Relaxed structures from a DFT study of one Ne atom in amorphous SiBCN with 8% H (modelled as Si28B24N54C8H10)

They can include metastable forms, forms that only their symmetry keeps from distorting, and reference structures, such as a clean host or a free molecule. Many lattices were held, and may come from another functional. Learned potentials proposed many of the starting structures, and made any amorphous part.

A cell of the film with one added Ne (24 B, 8 C, 10 H, 54 N, 1 Ne and 28 Si atoms), relaxed in r2SCAN+rVV10:
125
Lattice="10.8707 -0.2289 -0.0519 -0.2231 10.5665 0.1916 -0.0563 0.1841 11.2328" pbc="T T T"
H 7.133 0.144 0.091
H 8.909 4.267 0.079
N 10.805 0.009 0.341
Si 4.98 7.103 0.447
N 2.231 1.044 0.621
N 3.281 4.323 0.622
H 2.527 3.656 0.724
Si 8.477 2.133 0.802
N 9.199 3.677 0.86
B 0.845 1.217 0.97
N 6.676 7.361 0.984
N 8.701 8.895 1.063
B 9.354 10.223 1.183
Si 5.672 2.999 1.53
N 3.849 6.824 1.644
N 8.995 0.743 1.712
N 6.961 1.951 1.672
N 4.17 10.143 1.701
Si 3.263 0.839 1.97
N 0.586 2.121 2.039
Si 3.91 5.124 2.043
B 9.303 4.275 2.182
Si 7.08 5.961 2.216
Si 7.568 8.446 2.331
N 4.32 2.19 2.504
C 5.772 4.621 2.464
N 8.676 5.481 2.557
Si 7.622 0.826 2.759
N 6.746 9.803 2.897
B 0.475 3.164 3.029
B 0.63 1.098 3.127
Si 5.044 9.669 3.126
N 10.043 3.543 3.192
Si 3.205 7.172 3.184
H 0.9 7.539 3.287
C 2.051 0.498 3.418
N 2.801 5.405 3.364
N 1.773 8.028 3.498
C 7.352 7.197 3.625
N 4.534 8.182 3.795
N 10.478 0.898 4.081
B 8.505 6.097 4.103
N 5.198 0.228 4.198
Si 4.744 1.839 4.198
N 7.902 1.776 4.195
B 2.314 1.863 4.318
Si 9.501 2.371 4.3
C 1.48 3.159 4.29
B 2.483 4.397 4.44
Si 6.217 4.508 4.426
Si 1.581 9.411 4.484
Si 5.83 7.408 4.628
N 5.213 5.84 4.883
N 9.744 6.622 4.853
N 7.816 4.988 4.98
H 10.395 5.841 4.975
N -0.043 9.485 5.137
B 0.104 0.328 5.264
N 3.389 1.778 5.291
C 5.759 2.896 5.285
H 5.052 10.329 5.298
B 7.094 2.021 5.409
N 3.264 4.505 5.623
B 0.655 2.562 5.682
B 4.031 5.758 5.668
N 10.167 2.831 5.841
Si 10.168 7.908 5.92
N 2.532 9.388 5.925
Si 2.837 0.469 6.286
N 6.083 8.069 6.253
C 0.975 1.12 6.396
Si 4.299 3.463 6.506
B 7.937 5.141 6.451
N 7.75 1.45 6.581
B 7.48 7.701 6.601
N 8.647 8.562 6.705
C 3.689 6.77 6.761
N 0.673 7.57 6.959
Si 2.382 8.016 7.019
Si 9.094 2.538 7.113
B 5.028 7.51 7.074
N 7.636 6.381 7.208
N 8.123 3.961 7.316
N 5.22 4.684 7.45
H 0.505 6.675 7.426
N 3.938 0.228 7.601
B 7.204 1.143 7.877
N 3.541 2.782 7.945
B 4.279 5.737 8.085
Si 0.343 0.749 8.151
Si 6.61 3.979 8.162
Si 8.581 9.257 8.317
N 9.928 1.73 8.484
N 5.181 7.149 8.547
N 7.997 0.155 8.615
Si 4.557 1.527 8.551
C 6.274 2.162 8.636
N 2.936 8.607 8.628
N 10.192 9.604 8.7
B 2.745 10.066 8.688
Si 6.967 6.664 8.803
B 2.937 3.688 8.921
H -0.037 9.048 8.851
N 1.823 0.307 9.057
N 3.383 5.055 9.208
B 8.768 1.24 9.293
B 4.152 8.112 9.26
N 6.951 5.098 9.517
N 7.775 8.081 9.471
N 2.038 2.976 9.79
N 4.179 0.895 10.145
B 6.714 2.435 10.12
Si 2.498 1.361 10.218
N 8.075 1.985 10.379
H 1.503 3.52 10.458
B 5.987 4.779 10.54
Ne -0.089 6.703 10.547
B 3.723 5.103 10.623
N 4.439 8.54 10.613
N 5.909 3.4 10.994
N 5.016 5.774 10.953
Si 7.425 8.714 11.066
N 6.36 10.077 11.173
H 0.093 10.292 11.217
Si 4.662 10.164 11.261

A cell of the film with one added Ne (24 B, 8 C, 10 H, 54 N, 1 Ne and 28 Si atoms), relaxed in r2SCAN+rVV10:
125
Lattice="10.8707 -0.2289 -0.0519 -0.2231 10.5665 0.1916 -0.0563 0.1841 11.2328" pbc="T T T"
H 7.145 0.145 0.047
H 8.912 4.268 0.038
N 10.816 0.01 0.297
Si 4.992 7.105 0.403
N 2.242 1.045 0.576
N 3.294 4.324 0.578
H 2.538 3.658 0.68
Si 8.488 2.133 0.757
N 9.208 3.678 0.817
B 0.857 1.218 0.926
N 6.687 7.362 0.94
N 8.713 8.897 1.019
B 9.366 10.224 1.139
Si 5.683 3 1.485
N 6.971 1.95 1.626
N 3.861 6.825 1.6
N 9.007 0.744 1.668
N 4.182 10.145 1.657
Si 3.275 0.84 1.925
N 0.598 2.123 1.994
Si 3.922 5.125 1.999
B 9.314 4.276 2.138
Si 7.091 5.962 2.172
Si 7.58 8.447 2.287
C 5.784 4.622 2.42
N 4.332 2.192 2.46
N 8.688 5.482 2.513
Si 7.633 0.827 2.715
N 6.758 9.804 2.853
B 0.486 3.166 2.985
B 0.642 1.1 3.083
N 10.055 3.545 3.148
Si 3.218 7.174 3.14
Si 5.056 9.67 3.082
H 0.914 7.538 3.249
N 2.813 5.406 3.32
C 2.063 0.5 3.373
N 1.786 8.029 3.456
C 7.364 7.198 3.581
N 4.547 8.184 3.751
N 10.49 0.9 4.037
N 7.913 1.779 4.15
B 8.518 6.098 4.058
N 5.211 0.23 4.153
Si 4.756 1.841 4.153
C 1.492 3.161 4.246
B 2.326 1.865 4.273
Si 9.513 2.372 4.255
B 2.496 4.399 4.396
Si 6.23 4.509 4.382
Si 1.594 9.413 4.439
Si 5.843 7.409 4.584
N 5.226 5.842 4.839
N 9.757 6.623 4.807
N 7.828 4.99 4.935
H 10.408 5.842 4.928
N -0.03 9.487 5.092
B 0.116 0.33 5.219
N 3.401 1.78 5.246
C 5.771 2.898 5.241
H 5.064 10.331 5.253
B 7.106 2.023 5.365
B 0.667 2.563 5.638
N 3.276 4.508 5.579
B 4.043 5.76 5.623
N 10.179 2.832 5.796
Si 10.182 7.91 5.874
N 2.546 9.391 5.88
Si 2.85 0.471 6.242
N 6.098 8.069 6.209
C 0.988 1.122 6.352
B 7.95 5.141 6.406
N 7.762 1.45 6.536
Si 4.311 3.465 6.461
B 7.494 7.701 6.557
C 3.703 6.772 6.717
N 8.661 8.563 6.661
N 0.689 7.57 6.909
B 5.042 7.511 7.03
Si 2.396 8.019 6.973
Si 9.106 2.538 7.068
N 7.65 6.381 7.164
N 8.134 3.961 7.27
N 5.232 4.686 7.406
H 0.523 6.673 7.371
N 3.951 0.23 7.556
B 7.216 1.143 7.832
N 3.554 2.784 7.901
B 4.292 5.739 8.04
Si 0.355 0.75 8.106
Si 6.622 3.98 8.118
Si 8.594 9.258 8.273
N 9.94 1.731 8.439
Si 4.569 1.529 8.506
N 5.195 7.151 8.503
N 8.009 0.155 8.57
C 6.286 2.163 8.591
N 2.949 8.609 8.583
B 2.758 10.069 8.644
N 10.205 9.605 8.655
Si 6.981 6.665 8.759
H -0.024 9.05 8.806
B 2.95 3.691 8.877
N 1.835 0.309 9.012
B 8.78 1.241 9.248
N 3.396 5.057 9.164
B 4.165 8.113 9.216
Ne 10.499 5.115 9.271
N 7.79 8.082 9.427
N 6.963 5.099 9.473
N 2.05 2.978 9.746
N 4.191 0.895 10.1
B 6.727 2.436 10.075
Si 2.51 1.363 10.174
N 8.087 1.986 10.334
H 1.516 3.52 10.415
B 5.999 4.78 10.496
B 3.735 5.105 10.579
N 4.451 8.541 10.569
N 5.921 3.401 10.95
N 5.028 5.776 10.909
Si 7.437 8.716 11.022
N 6.372 10.078 11.129
Si 4.674 10.166 11.217
H 0.105 10.294 11.173

A cell of the film with one added Ne (24 B, 8 C, 10 H, 54 N, 1 Ne and 28 Si atoms), relaxed in r2SCAN+rVV10:
125
Lattice="10.8707 -0.2289 -0.0519 -0.2231 10.5665 0.1916 -0.0563 0.1841 11.2328" pbc="T T T"
H 7.137 0.139 0.114
H 8.909 4.262 0.105
N 10.808 0.003 0.366
Si 4.983 7.098 0.472
N 2.234 1.037 0.645
N 3.291 4.312 0.649
Si 8.48 2.126 0.826
H 2.531 3.652 0.752
Ne 0.668 6.2 0.768
N 9.199 3.671 0.886
B 0.849 1.211 0.995
N 6.679 7.356 1.009
N 8.704 8.89 1.089
B 9.358 10.217 1.208
Si 5.674 2.993 1.554
N 8.999 0.738 1.737
N 6.963 1.944 1.696
N 3.852 6.818 1.668
N 4.174 10.137 1.726
Si 3.267 0.833 1.994
N 0.59 2.115 2.063
Si 3.916 5.118 2.069
B 9.305 4.269 2.208
Si 7.083 5.955 2.241
Si 7.572 8.441 2.357
N 4.324 2.184 2.529
C 5.776 4.615 2.49
N 8.678 5.475 2.583
Si 7.625 0.821 2.784
N 6.75 9.798 2.922
B 0.479 3.159 3.053
B 0.634 1.093 3.152
N 10.047 3.538 3.217
Si 3.209 7.166 3.209
Si 5.048 9.663 3.151
H 0.906 7.528 3.319
C 2.055 0.492 3.442
N 2.806 5.398 3.389
N 1.777 8.02 3.526
C 7.355 7.191 3.65
N 4.538 8.176 3.819
N 10.482 0.893 4.106
B 8.51 6.091 4.127
N 5.202 0.222 4.223
Si 4.748 1.833 4.222
N 7.905 1.772 4.218
B 2.318 1.858 4.342
Si 9.505 2.365 4.324
C 1.484 3.153 4.314
B 2.488 4.391 4.464
Si 6.221 4.502 4.451
Si 1.585 9.404 4.508
Si 5.834 7.402 4.653
N 5.217 5.835 4.909
N 9.748 6.616 4.876
N 7.82 4.983 5.005
H 10.4 5.836 4.998
N -0.039 9.48 5.161
B 0.108 0.323 5.288
N 3.393 1.773 5.315
C 5.763 2.891 5.31
H 5.057 10.323 5.323
B 7.098 2.016 5.433
N 3.268 4.5 5.647
B 0.659 2.557 5.706
B 4.035 5.752 5.693
N 10.171 2.826 5.865
Si 10.172 7.903 5.943
N 2.536 9.383 5.95
Si 2.841 0.464 6.311
N 6.087 8.064 6.277
C 0.98 1.116 6.42
Si 4.303 3.458 6.53
B 7.941 5.135 6.475
N 7.754 1.445 6.604
B 7.484 7.696 6.626
N 8.651 8.557 6.729
C 3.693 6.765 6.786
N 0.677 7.565 6.982
Si 2.386 8.012 7.043
Si 9.098 2.532 7.137
B 5.032 7.505 7.098
N 7.64 6.375 7.232
N 8.127 3.955 7.34
H 0.509 6.67 7.447
N 5.223 4.679 7.475
N 3.943 0.223 7.625
B 7.208 1.137 7.901
N 3.545 2.777 7.97
B 4.283 5.732 8.11
Si 0.347 0.745 8.174
Si 6.614 3.974 8.186
Si 8.585 9.252 8.341
N 9.932 1.725 8.508
N 8.001 0.149 8.638
Si 4.561 1.522 8.575
N 5.186 7.144 8.572
C 6.278 2.157 8.66
N 2.941 8.602 8.652
N 10.196 9.599 8.722
B 2.749 10.062 8.713
Si 6.971 6.659 8.828
B 2.942 3.683 8.947
H -0.032 9.043 8.866
N 1.826 0.302 9.081
N 3.388 5.05 9.235
B 8.771 1.234 9.317
B 4.157 8.107 9.285
N 6.955 5.093 9.541
N 7.78 8.075 9.496
N 2.043 2.971 9.816
B 6.719 2.429 10.144
N 4.182 0.889 10.169
Si 2.502 1.355 10.243
N 8.079 1.978 10.404
H 1.509 3.514 10.486
B 5.992 4.774 10.565
B 3.729 5.096 10.65
N 4.443 8.534 10.638
N 5.915 3.395 11.019
N 5.021 5.769 10.979
Si 7.428 8.708 11.091
N 6.364 10.071 11.197
H 0.097 10.287 11.242
Si 4.666 10.159 11.286

A cell of the film with one added Ne (24 B, 8 C, 10 H, 54 N, 1 Ne and 28 Si atoms), relaxed in r2SCAN+rVV10:
125
Lattice="10.9012 0.1096 -0.1954 0.1128 10.5023 0.195 -0.1975 0.1943 11.1791" pbc="T T T"
N 1.052 0.58 -0.001
B 2.424 1.246 0.046
Si 7.826 2.066 0.099
N 7.616 3.77 0.111
N 5.038 3.926 0.118
B 7.392 7.072 0.094
H 8.492 4.273 0.246
N 0.296 7.455 0.252
Si 3.374 3.786 0.493
N 10.82 3.092 0.699
B 9.878 7.258 0.656
B 1.657 7.616 0.802
Si 9.974 1.526 0.933
Si 3.523 9.666 0.888
N 2.731 2.304 1.007
Si 6.361 4.511 1.111
N 7.064 6.066 1.071
N 5.214 9.78 1.147
B 6.137 8.672 1.176
B 1.114 10.52 1.569
N 8.479 1.841 1.746
N 3.17 4.893 1.713
N 10.632 0.199 1.812
B 1.899 5.516 1.915
N 9.567 6.847 2.039
N 1.988 6.984 2.037
B 0.361 3.445 2.186
N 0.706 4.866 2.285
N 6.925 8.284 2.347
C 2.518 10.384 2.316
Si 7.864 6.805 2.394
Si 2.374 1.881 2.6
C 5.702 4.309 2.973
Si 10.722 6.046 3.15
H 6.926 8.972 3.096
B 8.396 1.96 3.162
Si 3.88 4.477 3.169
Si 10.673 0.815 3.418
C 0.615 2.362 3.367
N 3.452 2.762 3.592
Si 2.343 7.088 3.699
N 7.712 5.852 3.78
N 9.019 0.903 4.028
N 7.776 3.021 4.005
B 6.349 5.335 4.013
Si 2.861 9.979 4.057
Si 6.048 2.727 4.216
N 0.7 7.172 4.211
N 3.099 5.617 4.251
N 3.289 8.367 4.278
Si 8.522 4.467 4.463
C 10.302 4.72 4.521
N 1.204 10.39 4.639
N 6.416 0.945 4.733
N 3.843 0.354 4.93
B 7.952 0.491 4.983
B 3.418 2.987 5.042
H 4.008 8.134 4.959
Si 0.558 3.115 5.123
H 9.395 7.037 5.062
B 5.271 0.224 5.379
N 5.945 5.528 5.373
N 4.822 3.308 5.476
B 0.7 9.632 5.6
N 2.193 3.53 5.693
B 0.531 7.273 5.689
H 3.289 0.249 5.799
Si 2.594 5.234 5.909
N 9.995 6.868 5.885
B 4.963 4.662 5.995
B 9.909 5.344 5.995
N 8.284 4.906 6.231
N 1.626 6.572 6.389
N 7.658 7.806 6.477
C 8.539 10.273 6.528
N 0.019 2.03 6.551
Si 7.065 6.189 6.554
C 0.243 8.81 6.594
Si 9.393 8.309 6.842
N 5.544 9.921 6.805
N 4.01 5.282 6.893
Si 9.59 1.09 7.02
B 8.878 3.864 7.17
Si 7.135 9.309 7.244
H 7.498 2.251 7.341
C 10.309 4.449 7.261
N 8.488 2.49 7.392
H 2.489 0.768 7.799
B 0.064 2.951 7.76
B 1.58 6.621 7.792
N 2.708 10.254 7.923
N 6.239 5.938 8.071
Si 1.091 9.466 8.123
Si 4.365 9.65 8.102
Si 4.549 6.302 8.183
Ne 4.187 2.61 8.397
N 1.593 5.283 8.355
N 4.161 7.994 8.407
B 0.154 5.019 8.542
N 10.731 10.732 8.488
N 9.551 7.871 8.578
H 6.811 6.237 8.86
C 1.393 7.757 8.857
N 7.306 8.836 8.941
N 0.164 2.663 9.23
B 2.427 5.133 9.485
B 8.473 8.148 9.457
N 5.274 10.099 9.501
N 3.604 5.985 9.613
Si 10.588 1.228 9.684
N 10.552 5.471 9.685
Si 3.016 7.653 9.729
Si -0.074 7.126 9.783
B 6.229 9.053 9.834
H 5.045 4.329 10.322
N 2.006 4.269 10.508
N 9.068 1.458 10.571
Si 0.297 3.886 10.551
Si 4.961 0.513 10.706
N 3.271 0.711 10.671
N 6.087 1.738 10.878
N 8.545 7.598 10.859
H 5.519 2.613 11.033
N 6.171 8.253 11.038
N 2.64 8.455 11.265

A cell of the film with one added Ne (24 B, 8 C, 10 H, 54 N, 1 Ne and 28 Si atoms), relaxed in r2SCAN+rVV10:
125
Lattice="10.9012 0.1096 -0.1954 0.1128 10.5023 0.195 -0.1975 0.1943 11.1791" pbc="T T T"
N 1.052 0.578 0.006
B 2.424 1.245 0.049
Si 7.826 2.058 0.106
N 7.614 3.76 0.112
N 5.037 3.916 0.114
B 7.388 7.063 0.08
H 8.489 4.264 0.249
N 0.295 7.45 0.25
Si 3.374 3.784 0.49
B 9.876 7.238 0.646
N 10.823 3.093 0.701
B 1.655 7.615 0.801
Si 9.975 1.528 0.94
Si 3.519 9.664 0.885
N 2.733 2.304 1.009
Si 6.357 4.503 1.105
N 7.058 6.055 1.054
N 5.21 9.768 1.138
B 6.126 8.655 1.161
B 1.115 10.522 1.578
N 3.175 4.895 1.708
N 10.635 0.206 1.826
N 8.481 1.843 1.754
B 1.905 5.518 1.912
N 9.563 6.811 2.019
N 1.992 6.986 2.035
B 0.371 3.445 2.186
N 0.716 4.864 2.284
N 6.906 8.26 2.332
C 2.521 10.385 2.319
Si 7.857 6.786 2.377
Si 2.382 1.881 2.603
C 5.701 4.318 2.971
Si 10.722 6.035 3.146
H 6.883 8.94 3.087
B 8.402 1.982 3.171
Si 3.882 4.482 3.167
Si 10.683 0.837 3.429
C 0.63 2.369 3.369
N 3.461 2.764 3.594
Si 2.342 7.087 3.699
N 7.712 5.857 3.779
Ne 9.196 8.805 3.847
N 7.765 3.038 4.003
B 6.349 5.34 4.014
N 9.038 0.956 4.053
Si 2.865 9.98 4.059
Si 6.043 2.736 4.214
N 0.699 7.161 4.208
N 3.105 5.619 4.251
N 3.286 8.367 4.283
Si 8.52 4.473 4.468
C 10.302 4.715 4.522
N 1.21 10.397 4.645
N 6.421 0.956 4.734
N 3.85 0.355 4.927
B 7.958 0.525 4.994
B 3.422 2.992 5.045
H 4 8.132 4.967
Si 0.563 3.118 5.128
H 9.396 7.017 5.077
B 5.278 0.228 5.377
N 5.948 5.531 5.376
N 4.825 3.31 5.481
B 0.706 9.638 5.605
N 2.197 3.533 5.695
B 0.534 7.268 5.686
H 3.297 0.253 5.796
Si 2.601 5.236 5.91
N 10.004 6.86 5.894
B 4.969 4.663 6.001
B 9.916 5.338 5.999
N 8.289 4.91 6.235
N 1.634 6.577 6.386
N 7.667 7.81 6.477
C 8.54 10.287 6.529
N 0.028 2.029 6.556
Si 7.069 6.194 6.556
C 0.243 8.812 6.592
Si 9.4 8.303 6.847
N 5.549 9.921 6.801
N 4.014 5.28 6.899
Si 9.595 1.093 7.023
B 8.882 3.866 7.173
Si 7.143 9.317 7.24
H 7.503 2.253 7.337
C 10.315 4.444 7.264
N 8.492 2.494 7.393
H 2.494 0.77 7.801
B 0.07 2.947 7.765
B 1.585 6.624 7.79
N 2.711 10.256 7.919
N 6.244 5.944 8.073
Si 1.093 9.468 8.123
Si 4.368 9.65 8.096
Si 4.553 6.303 8.186
N 1.596 5.286 8.353
N 4.162 7.994 8.404
B 0.159 5.019 8.542
N 10.734 10.731 8.492
N 9.556 7.872 8.58
H 6.815 6.243 8.862
C 1.395 7.759 8.856
N 7.312 8.843 8.937
N 0.163 2.659 9.236
B 2.431 5.133 9.484
B 8.476 8.149 9.455
N 5.276 10.1 9.495
N 3.606 5.987 9.616
Si 10.588 1.225 9.691
N 10.556 5.47 9.684
Si 3.017 7.655 9.728
Si -0.069 7.125 9.781
B 6.231 9.053 9.825
H 5.046 4.31 10.316
N 2.009 4.265 10.504
N 9.069 1.451 10.581
Si 0.298 3.884 10.551
Si 4.96 0.508 10.702
N 3.27 0.712 10.668
N 6.088 1.728 10.887
N 8.542 7.592 10.852
H 5.519 2.603 11.041
N 6.165 8.242 11.022
N 2.636 8.456 11.262

A cell of the film with one added Ne (24 B, 8 C, 10 H, 54 N, 1 Ne and 28 Si atoms), relaxed in r2SCAN+rVV10:
125
Lattice="10.9012 0.1096 -0.1954 0.1128 10.5023 0.195 -0.1975 0.1943 11.1791" pbc="T T T"
B 2.433 1.234 0.02
Si 7.834 2.074 0.071
N 7.629 3.78 0.106
N 5.044 3.938 0.107
B 7.404 7.077 0.076
H 8.506 4.281 0.245
N 0.308 7.45 0.225
Si 3.38 3.774 0.476
B 9.892 7.245 0.629
N 10.83 3.075 0.675
B 1.665 7.607 0.787
Si 9.977 1.511 0.906
Si 3.549 9.664 0.864
N 2.744 2.287 0.985
Si 6.371 4.519 1.099
N 7.066 6.081 1.062
B 6.207 8.728 1.146
N 5.245 9.806 1.121
B 1.124 10.507 1.543
N 8.482 1.829 1.717
N 3.151 4.866 1.701
N 10.641 0.188 1.785
B 1.886 5.5 1.898
N 9.586 6.833 2.011
N 1.963 6.968 2.026
B 0.362 3.427 2.165
Ne 4.675 7.075 2.174
N 0.697 4.846 2.266
N 7.043 8.356 2.292
C 2.53 10.372 2.293
Si 7.889 6.823 2.37
Si 2.38 1.867 2.579
C 5.7 4.309 2.956
H 7.079 9.051 3.034
B 8.399 1.956 3.134
Si 10.724 6.032 3.129
Si 3.872 4.46 3.155
C 0.619 2.349 3.345
Si 10.675 0.805 3.392
N 3.457 2.745 3.578
Si 2.325 7.075 3.691
N 7.712 5.861 3.755
N 9.021 0.899 4
N 7.778 3.02 3.972
B 6.351 5.334 3.993
Si 2.862 9.967 4.038
Si 6.051 2.722 4.192
N 3.093 5.604 4.236
N 0.688 7.161 4.199
N 3.263 8.355 4.284
Si 8.523 4.467 4.436
C 10.303 4.709 4.501
N 1.203 10.379 4.614
N 6.421 0.94 4.708
N 3.849 0.34 4.906
H 3.996 8.121 4.948
B 7.956 0.487 4.958
B 3.422 2.974 5.028
H 9.402 7.026 5.046
Si 0.56 3.103 5.102
B 5.277 0.215 5.353
N 5.947 5.523 5.354
N 4.827 3.299 5.459
B 0.703 9.619 5.575
N 2.196 3.515 5.677
B 0.531 7.262 5.676
H 3.299 0.225 5.776
Si 2.596 5.22 5.895
N 9.998 6.855 5.87
B 4.968 4.653 5.978
B 9.911 5.332 5.975
N 8.286 4.897 6.207
N 1.629 6.561 6.371
N 0.023 2.02 6.528
Si 7.07 6.182 6.532
N 7.665 7.798 6.453
C 8.545 10.266 6.502
C 0.25 8.798 6.572
Si 9.4 8.298 6.821
N 5.551 9.91 6.779
N 4.015 5.27 6.878
Si 9.595 1.081 6.996
B 8.882 3.855 7.146
C 10.313 4.439 7.241
Si 7.143 9.302 7.217
H 7.502 2.241 7.312
N 8.492 2.481 7.364
B 0.069 2.94 7.737
H 2.501 0.761 7.778
B 1.59 6.614 7.774
N 2.718 10.246 7.9
N 6.246 5.933 8.051
Si 1.1 9.459 8.1
Si 4.376 9.644 8.079
Si 4.557 6.295 8.164
N 1.6 5.274 8.335
N 4.174 7.988 8.394
B 0.161 5.008 8.521
N 10.738 10.722 8.463
N 9.562 7.86 8.554
H 6.818 6.237 8.838
C 1.405 7.751 8.838
N 7.32 8.831 8.914
N 0.172 2.653 9.206
B 8.484 8.137 9.432
B 2.437 5.121 9.464
N 5.291 10.104 9.472
N 3.61 5.978 9.594
Si 10.595 1.219 9.659
N 10.563 5.461 9.666
Si 3.026 7.648 9.714
Si -0.062 7.117 9.76
B 6.248 9.061 9.808
H 5.041 4.354 10.311
N 9.073 1.453 10.543
Si 0.306 3.873 10.528
N 2.019 4.25 10.482
N 3.281 0.705 10.637
Si 4.974 0.527 10.67
N 6.096 1.759 10.827
N 8.557 7.586 10.833
H 5.531 2.633 10.991
N 6.197 8.273 11.02
N 0.864 0.761 11.152
N 2.659 8.444 11.257

A cell of the film with one added Ne (24 B, 8 C, 10 H, 54 N, 1 Ne and 28 Si atoms), relaxed in r2SCAN+rVV10:
125
Lattice="10.9012 0.1096 -0.1954 0.1128 10.5023 0.195 -0.1975 0.1943 11.1791" pbc="T T T"
N 1.029 0.595 0.013
B 2.401 1.263 0.055
N 5.023 3.95 0.136
B 7.359 7.083 0.105
Si 7.799 2.05 0.165
N 7.604 3.744 0.301
N 0.269 7.472 0.262
Si 3.358 3.798 0.503
H 8.484 4.228 0.474
N 10.796 3.096 0.71
B 9.85 7.269 0.664
B 1.63 7.632 0.814
Si 9.967 1.511 0.946
Si 3.507 9.685 0.893
N 2.714 2.317 1.019
N 7.022 6.087 1.087
Si 6.322 4.528 1.169
B 6.119 8.699 1.183
N 5.198 9.809 1.15
B 1.106 10.524 1.583
N 3.141 4.9 1.727
N 10.629 0.189 1.831
N 8.472 1.774 1.778
B 1.87 5.526 1.922
N 9.539 6.859 2.048
N 1.963 6.993 2.044
B 0.336 3.453 2.195
N 0.676 4.876 2.288
C 2.51 10.399 2.325
Si 7.834 6.825 2.403
N 6.906 8.311 2.355
Si 2.355 1.891 2.611
C 5.663 4.327 3
H 6.915 9.004 3.1
B 8.387 1.95 3.187
Si 3.845 4.488 3.187
Si 10.697 6.059 3.155
Si 10.665 0.819 3.433
C 0.595 2.37 3.375
N 3.43 2.769 3.609
Si 2.319 7.098 3.708
N 7.679 5.867 3.788
N 7.755 3.032 3.993
B 6.317 5.348 4.027
N 9.019 0.917 4.066
Si 2.853 9.986 4.064
Si 6.028 2.737 4.229
N 0.675 7.186 4.216
N 3.066 5.625 4.267
N 3.275 8.372 4.282
Si 8.497 4.48 4.463
C 10.278 4.732 4.522
N 6.406 0.957 4.748
N 1.202 10.401 4.652
N 3.835 0.359 4.934
B 7.942 0.5 5.006
H 3.993 8.136 4.961
B 3.396 2.995 5.059
Si 0.536 3.124 5.131
H 9.376 7.054 5.072
B 5.259 0.233 5.388
N 5.916 5.537 5.386
N 4.8 3.312 5.497
B 0.692 9.644 5.612
N 2.169 3.537 5.705
B 0.51 7.287 5.694
H 3.278 0.26 5.801
Si 2.563 5.24 5.926
N 9.978 6.881 5.892
B 4.937 4.669 6.01
B 9.896 5.357 5.994
N 8.262 4.919 6.232
N 1.604 6.59 6.397
Si 7.038 6.214 6.546
N 7.646 7.825 6.472
C 8.524 10.278 6.548
N 0.008 2.037 6.56
C 0.222 8.829 6.604
N 5.526 9.932 6.816
N 3.981 5.283 6.908
Si 9.376 8.323 6.851
Si 9.576 1.098 7.022
B 8.874 3.87 7.145
H 7.488 2.262 7.331
C 10.304 4.46 7.257
Si 7.116 9.319 7.251
N 8.479 2.496 7.361
H 2.463 0.797 7.8
B 0.05 2.961 7.764
B 1.56 6.64 7.8
N 2.687 10.283 7.929
N 6.194 6.053 8.057
Si 1.072 9.486 8.133
Si 4.342 9.677 8.11
Si 4.505 6.339 8.174
N 1.582 5.298 8.355
N 4.121 8.025 8.419
B 0.145 5.031 8.545
N 10.711 10.746 8.5
N 9.528 7.88 8.589
H 6.712 6.56 8.774
C 1.369 7.775 8.866
N 7.28 8.838 8.948
N 0.137 2.677 9.24
Ne 8.085 4.703 9.181
B 2.414 5.145 9.488
B 8.451 8.155 9.468
N 5.259 10.124 9.506
N 3.582 6.008 9.619
Si 10.559 1.243 9.696
N 10.569 5.49 9.696
Si 2.987 7.674 9.743
Si -0.091 7.141 9.793
B 6.207 9.074 9.843
H 5.013 4.422 10.353
N 2.001 4.269 10.506
N 9.041 1.464 10.59
Si 0.285 3.895 10.56
Si 4.938 0.541 10.708
N 3.246 0.73 10.671
N 6.064 1.766 10.878
N 8.516 7.604 10.869
H 5.507 2.653 11.022
N 6.147 8.274 11.047
N 2.616 8.475 11.278
